Relaxed structures: Fm-3m Cu(100) on Pm-3m BaSnO3(100)

5 cells of Cu(100) on 2 of BaSnO3(100), with [031] along [011]; the film is strained by +3.3% and +3.3% in the plane and −5.0% along its normal. The learned potential PET-MAD placed the film on the substrate, for up to three pairs of terminations. DFT then relaxed up to 6 Å on each side of the interface, with the rest of the substrate held and the rest of the film rigid, and the same atoms of each slab alone.

The interface (Ba10Cu35O30Sn10), relaxed in r2SCAN+rVV10:
85
Lattice="4.1233 4.1233 0 -4.1233 4.1233 0 0 0 44.8" pbc="T T F"
O 2.059 2.06 7.045
O 2.059 6.183 7.045
Ba -4.122 4.122 7.169
Ba 0.001 4.122 7.169
O 0 2.06 9.105
O -2.061 4.122 9.105
O 2.062 4.122 9.105
Sn -2.063 6.183 9.084
O 0 6.183 9.105
Sn 2.061 6.183 9.084
O -2.063 2.062 11.155
O 2.061 2.062 11.155
Ba -0.003 4.12 11.184
Ba 4.121 4.12 11.184
Sn -2.062 2.062 13.218
O 0 2.062 13.218
Sn 2.062 2.062 13.218
O -2.062 4.123 13.218
O 2.062 4.123 13.218
O 0 6.185 13.218
Ba 0 0 15.279
O -2.062 2.062 15.279
O 2.062 2.062 15.279
Ba 0 4.123 15.279
Sn -2.062 2.062 17.341
O 0 2.062 17.341
Sn 2.062 2.062 17.341
O -2.062 4.123 17.341
O 2.062 4.123 17.341
O 0 6.185 17.341
Ba 0 0 19.403
O -2.062 2.062 19.403
O 2.062 2.062 19.403
Ba 0 4.123 19.403
Sn -2.061 2.063 21.473
O -0.002 2.108 21.47
Sn 2.062 2.062 21.452
O -2.106 4.122 21.469
O 2.107 4.127 21.47
O 0.003 6.141 21.469
Ba 0.001 0.002 23.511
O 2.063 2.063 23.503
Ba 0.001 4.125 23.512
O -2.061 2.064 23.574
Sn 2.063 2.064 25.543
O 0.044 1.675 25.633
O 1.674 4.083 25.633
O -1.671 4.169 25.635
O -0.042 6.578 25.635
Sn -2.061 2.064 25.657
Cu 0.306 1.306 27.665
Cu 1.299 3.828 27.665
Cu -1.296 4.435 27.665
Cu -0.301 6.958 27.665
Cu -2.059 2.07 28.136
Cu 2.064 2.07 29.327
Cu -0.304 2.945 29.449
Cu -2.934 3.826 29.449
Cu 2.938 4.438 29.448
Cu 0.308 5.319 29.448
Cu -2.059 2.071 31.045
Cu 0.412 1.276 31.137
Cu 1.269 3.723 31.137
Cu -1.264 4.542 31.137
Cu -0.407 6.989 31.137
Cu 2.064 2.071 32.805
Cu -0.41 2.895 32.805
Cu -2.884 3.72 32.805
Cu 2.889 4.545 32.805
Cu 0.415 5.369 32.805
Cu 0.414 1.246 34.468
Cu -2.06 2.071 34.468
Cu 1.239 3.72 34.468
Cu -1.235 4.545 34.468
Cu -0.411 7.019 34.468
Cu 2.062 2.069 36.167
Cu -0.412 2.894 36.167
Cu -2.886 3.719 36.167
Cu 2.887 4.543 36.167
Cu 0.413 5.368 36.167
Cu 0.413 1.244 37.799
Cu -2.061 2.068 37.799
Cu 1.238 3.718 37.799
Cu -1.236 4.543 37.799
Cu -0.411 7.016 37.799

The strained slab of Fm-3m Cu(100) alone (Cu35), relaxed in r2SCAN+rVV10:
35
Lattice="4.1233 4.1233 0 -4.1233 4.1233 0 0 0 23.04" pbc="T T F"
Cu 0.415 1.249 6.5
Cu -2.059 2.074 6.5
Cu 1.24 3.723 6.5
Cu -1.234 4.548 6.5
Cu -0.409 7.022 6.5
Cu 2.065 2.074 8.136
Cu -0.409 2.898 8.136
Cu -2.883 3.723 8.136
Cu 2.889 4.548 8.136
Cu 0.415 5.372 8.136
Cu 0.415 1.249 9.83
Cu -2.058 2.074 9.83
Cu 1.24 3.723 9.83
Cu -1.234 4.548 9.83
Cu -0.409 7.022 9.83
Cu 2.065 2.074 11.518
Cu -0.409 2.899 11.518
Cu -2.883 3.723 11.518
Cu 2.89 4.548 11.518
Cu 0.416 5.373 11.518
Cu 0.415 1.249 13.181
Cu -2.059 2.074 13.181
Cu 1.24 3.723 13.181
Cu -1.234 4.548 13.181
Cu -0.41 7.022 13.181
Cu 2.063 2.073 14.88
Cu -0.411 2.897 14.88
Cu -2.885 3.722 14.88
Cu 2.888 4.547 14.88
Cu 0.414 5.371 14.88
Cu 0.414 1.247 16.513
Cu -2.059 2.072 16.513
Cu 1.239 3.721 16.513
Cu -1.235 4.546 16.513
Cu -0.41 7.02 16.513

The interface (Ba10Cu35O30Sn10), relaxed in r2SCAN+rVV10:
85
Lattice="4.1233 4.1233 0 -4.1233 4.1233 0 0 0 44.8" pbc="T T F"
O -0.001 2.059 6.923
Sn 2.06 2.06 6.941
O -2.059 4.122 6.923
O 2.064 4.122 6.923
O -0.001 6.182 6.923
Sn 2.06 6.184 6.941
Ba -0.002 4.12 8.914
Ba -0.002 8.243 8.914
O -2.062 6.184 8.967
O 2.062 6.184 8.967
O 0.001 2.061 11.024
O -2.059 4.122 11.024
O 2.064 4.122 11.024
Sn -2.061 6.183 11.029
O 0.001 6.184 11.024
Sn 2.062 6.183 11.029
Ba 0 0 13.084
O -2.062 2.062 13.084
O 2.062 2.062 13.084
Ba 0 4.123 13.084
Sn -2.062 2.062 15.146
O 0 2.062 15.146
Sn 2.062 2.062 15.146
O -2.062 4.123 15.146
O 2.062 4.123 15.146
O 0 6.185 15.146
Ba 0 0 17.207
O -2.062 2.062 17.207
O 2.062 2.062 17.207
Ba 0 4.123 17.207
Sn -2.062 2.062 19.269
O 0 2.062 19.269
Sn 2.062 2.062 19.269
O -2.062 4.123 19.269
O 2.062 4.123 19.269
O 0 6.185 19.269
Ba -0.002 0.003 21.288
O 2.049 2.096 21.335
Ba 0.005 4.123 21.289
O 2.078 6.154 21.336
O -2.059 4.126 23.31
Sn -2.068 2.078 23.4
O 0.003 2.065 23.415
O 2.064 4.126 23.45
Sn -2.049 6.175 23.398
O 0.003 6.188 23.352
Ba 0.001 0.023 25.283
Ba 0.005 4.108 25.286
O -2.116 2.203 25.486
O -1.996 6.052 25.482
Cu -2.345 2.488 27.52
Cu -1.753 5.797 27.501
Cu 0.024 2.064 28.066
Cu 3.315 3.838 28.119
Cu 0.908 4.399 28.109
Cu -0.891 3.754 29.495
Cu -3.14 4.498 29.488
Cu 0.038 6.178 29.47
Cu 1.732 2.793 29.642
Cu 2.467 5.454 29.642
Cu 0.04 2.061 31.249
Cu 3.366 3.725 31.227
Cu 0.841 4.522 31.232
Cu -2.459 2.906 31.278
Cu -1.583 5.343 31.279
Cu 1.69 2.887 32.947
Cu -0.784 3.712 32.947
Cu -3.258 4.536 32.947
Cu 2.515 5.361 32.947
Cu 0.041 6.186 32.947
Cu 0.04 2.062 34.61
Cu -2.434 2.887 34.61
Cu 3.339 3.712 34.61
Cu 0.865 4.536 34.61
Cu -1.609 5.361 34.61
Cu 1.688 2.885 36.309
Cu -0.785 3.71 36.309
Cu -3.26 4.535 36.309
Cu 2.513 5.359 36.309
Cu 0.039 6.184 36.309
Cu 0.04 2.06 37.941
Cu -2.434 2.885 37.941
Cu 3.338 3.709 37.941
Cu 0.864 4.534 37.941
Cu -1.61 5.359 37.941
